Relaxed structures: Fm-3m NbN(100) on Fm-3m YH2(111)

6 cells of NbN(100) on 5 of YH2(111), with [01-1] along [1-21]; the film is strained by +2.1% and −1.8% in the plane and +0.2% along its normal. The learned potential PET-MAD placed the film on the substrate, for up to three pairs of terminations. DFT then relaxed up to 6 Å on each side of the interface, with the rest of the substrate held and the rest of the film rigid, and the same atoms of each slab alone.

The interface (40 H, 36 N, 36 Nb and 20 Y atoms), relaxed in r2SCAN+rVV10:
132
Lattice="0 6.3584 0 -9.1775 -3.1792 0 0 0 38.4" pbc="T T F"
H -5.514 -1.057 7.39
H -7.349 2.122 7.39
H -3.678 2.123 7.39
H -0.007 2.123 7.39
H -1.843 5.302 7.39
Y -7.351 -0.005 8.319
Y -3.68 -0.005 8.319
Y -5.515 3.175 8.319
Y -1.844 3.175 8.319
Y -0.009 6.354 8.319
H -7.356 -2.123 8.999
H -5.521 1.056 8.999
H -1.85 1.056 8.999
H -3.685 4.235 8.999
H -0.014 4.236 8.999
H -7.351 -0.002 10.513
H -3.68 -0.002 10.513
H -0.009 -0.002 10.513
H -5.515 3.178 10.513
H -1.844 3.178 10.513
Y -7.351 -2.123 11.286
Y -5.515 1.057 11.286
Y -1.844 1.057 11.286
Y -3.68 4.236 11.286
Y -0.009 4.236 11.286
H -5.514 -1.061 12.03
H -7.35 2.118 12.03
H -3.679 2.118 12.03
H -0.008 2.118 12.03
H -1.844 5.298 12.03
H -7.346 -2.14 13.547
H -5.507 1.067 13.525
H -1.851 1.067 13.52
H -3.664 4.241 13.526
H -0.008 4.249 13.522
Y -5.476 -1.049 14.227
Y -0.039 2.135 14.223
Y -7.346 2.08 14.275
Y -3.683 2.136 14.284
Y -1.833 5.324 14.278
H -9.167 -3.17 15.05
H -7.345 -0.049 14.985
H -3.687 0.006 15.018
H -1.832 3.195 15.009
H -5.524 3.185 15.066
H -5.489 -1.079 16.477
H -7.344 2.04 16.546
H -0.022 2.105 16.477
H -3.669 2.166 16.538
H -1.859 5.347 16.537
H -7.344 -2.186 16.826
Y -7.348 -0.098 17.244
Y -1.701 3.167 17.25
Y -3.809 -0.025 17.273
Y -0.027 0.007 17.307
Y -5.501 3.178 17.353
H -9.046 1.149 17.944
H -5.631 1.12 17.958
H -2.18 1.203 17.978
H -3.348 4.349 17.989
N -7.37 -0.122 19.631
N -7.324 3.019 19.626
N -1.141 -0.217 19.693
N -4.187 -0.133 19.703
N -4.399 2.969 19.737
N -1.271 3.076 19.672
Nb -8.901 1.391 19.947
Nb -2.561 1.367 19.936
Nb -8.859 -1.657 19.977
Nb -5.852 -1.598 19.976
Nb -5.777 1.31 19.958
Nb -2.926 4.492 19.95
Nb -1.126 -0.052 21.94
Nb -7.422 3.011 21.93
Nb -4.211 3.125 21.939
Nb -4.351 -0.17 21.985
Nb -7.271 -0.08 21.956
Nb -1.308 3.034 21.96
N -5.854 -1.815 22.124
N -8.832 -1.637 22.114
N -8.905 1.406 22.107
N -2.809 1.413 22.106
N -5.777 1.543 22.11
N -2.692 4.739 22.113
N -4.285 -0.319 24.196
N -7.351 -0.076 24.191
N -1.233 -0.068 24.2
N -7.346 2.852 24.171
N -1.227 2.857 24.184
N -4.292 3.114 24.204
Nb -8.72 -1.813 24.318
Nb -5.973 -1.799 24.314
Nb -9.031 1.385 24.325
Nb -5.679 1.385 24.312
Nb -2.917 1.397 24.308
Nb -2.605 4.558 24.311
N -8.894 -1.59 26.431
N -5.834 -1.59 26.431
Nb -7.364 -0.001 26.431
Nb -4.305 -0.001 26.431
Nb -1.246 -0.001 26.431
N -8.894 1.589 26.431
N -5.834 1.589 26.431
N -2.775 1.589 26.431
Nb -7.364 3.178 26.431
Nb -4.305 3.178 26.431
Nb -1.246 3.178 26.431
N -2.775 4.768 26.431
N -7.363 0.002 28.595
N -4.304 0.003 28.595
N -1.245 0.003 28.595
N -7.363 3.182 28.595
N -4.304 3.182 28.595
N -1.245 3.182 28.595
Nb -8.893 -1.587 28.781
Nb -5.834 -1.587 28.781
Nb -8.893 1.592 28.781
Nb -5.834 1.592 28.781
Nb -2.775 1.592 28.781
Nb -2.775 4.771 28.781
Nb -7.357 0 30.704
Nb -4.298 0 30.704
Nb -1.239 0 30.704
Nb -7.357 3.18 30.704
Nb -4.298 3.18 30.704
Nb -1.239 3.18 30.704
N -8.885 -1.588 30.976
N -5.826 -1.588 30.976
N -8.885 1.591 30.976
N -5.826 1.591 30.976
N -2.767 1.591 30.976
N -2.767 4.77 30.976

The strained slab of Fm-3m NbN(100) alone (36 N and 36 Nb atoms), relaxed in r2SCAN+rVV10:
72
Lattice="0 6.3584 0 -9.1775 -3.1792 0 0 0 25.6" pbc="T T F"
N -7.476 0.242 7.161
N -4.386 0.23 7.151
N -1.357 0.242 7.161
N -7.445 3.409 7.151
N -4.417 3.421 7.161
N -1.327 3.409 7.151
Nb -8.981 -1.376 7.47
Nb -5.926 -1.323 7.478
Nb -5.922 1.803 7.47
Nb -8.986 1.856 7.478
Nb -2.867 1.856 7.478
Nb -2.863 4.982 7.47
N -5.945 -1.557 9.545
N -8.986 -1.29 9.542
Nb -7.334 0.181 9.467
Nb -4.542 0.151 9.45
Nb -1.216 0.181 9.467
N -9.004 1.622 9.545
N -2.885 1.622 9.545
N -5.927 1.889 9.542
Nb -7.601 3.33 9.45
Nb -1.482 3.33 9.45
Nb -4.275 3.36 9.467
N -2.868 5.068 9.542
N -4.381 0.118 11.672
N -7.45 0.376 11.669
N -1.331 0.377 11.668
N -7.44 3.297 11.672
N -1.322 3.297 11.672
N -4.391 3.556 11.668
Nb -8.821 -1.338 11.764
Nb -6.06 -1.335 11.759
Nb -9.119 1.844 11.759
Nb -5.761 1.841 11.764
Nb -3.001 1.844 11.759
Nb -2.702 5.021 11.764
N -8.969 -1.499 13.89
N -5.909 -1.499 13.89
Nb -7.439 0.091 13.89
Nb -4.38 0.091 13.89
Nb -1.321 0.091 13.89
N -8.969 1.68 13.89
N -5.909 1.68 13.89
N -2.85 1.68 13.89
Nb -7.439 3.27 13.89
Nb -4.38 3.27 13.89
Nb -1.321 3.27 13.89
N -2.85 4.859 13.89
N -7.438 0.094 16.053
N -4.379 0.094 16.053
N -1.32 0.094 16.053
N -7.438 3.273 16.053
N -4.379 3.273 16.053
N -1.32 3.273 16.053
Nb -8.968 -1.496 16.239
Nb -5.909 -1.496 16.239
Nb -8.968 1.683 16.239
Nb -5.909 1.683 16.239
Nb -2.849 1.683 16.239
Nb -2.849 4.862 16.239
Nb -7.432 0.092 18.162
Nb -4.373 0.092 18.162
Nb -1.314 0.092 18.162
Nb -7.432 3.271 18.162
Nb -4.373 3.271 18.162
Nb -1.314 3.271 18.162
N -8.96 -1.496 18.434
N -5.901 -1.496 18.434
N -8.96 1.683 18.434
N -5.901 1.683 18.434
N -2.842 1.683 18.434
N -2.842 4.862 18.434
